Relaxed structures from a DFT study of the 180° domain wall on (11-20) in wurtzite ZnS

They can include metastable forms and reference structures, such as a clean host or a free molecule. Learned potentials proposed many of the starting structures, and made any amorphous part.

The unit cell (ZnS), relaxed in r2SCAN+rVV10:
{"group": "P6_3mc", "cell": {"a": 3.867, "c": 6.152}, "sites": [["S", "2b", "1/3", "2/3", 0.4399], ["Zn", "2b", "1/3", "2/3", 0.0601]]}

The unit cell (ZnS), relaxed in LDA:
{"group": "P6_3mc", "cell": {"a": 3.813, "c": 6.068}, "sites": [["S", "2b", "1/3", "2/3", 0.4399], ["Zn", "2b", "1/3", "2/3", 0.0601]]}

The unit cell (ZnS), relaxed in HSE06:
{"group": "P6_3mc", "cell": {"a": 3.911, "c": 6.205}, "sites": [["S", "2b", "1/3", "2/3", 0.4402], ["Zn", "2b", "1/3", "2/3", 0.0598]]}

The unit cell (ZnS), relaxed in r2SCAN:
{"group": "P6_3mc", "cell": {"a": 3.883, "c": 6.175}, "sites": [["S", "2b", "1/3", "2/3", 0.4399], ["Zn", "2b", "1/3", "2/3", 0.0601]]}

The unit cell (ZnS), relaxed in PBEsol:
{"group": "P6_3mc", "cell": {"a": 3.858, "c": 6.133}, "sites": [["S", "2b", "1/3", "2/3", 0.44], ["Zn", "2b", "1/3", "2/3", 0.06]]}
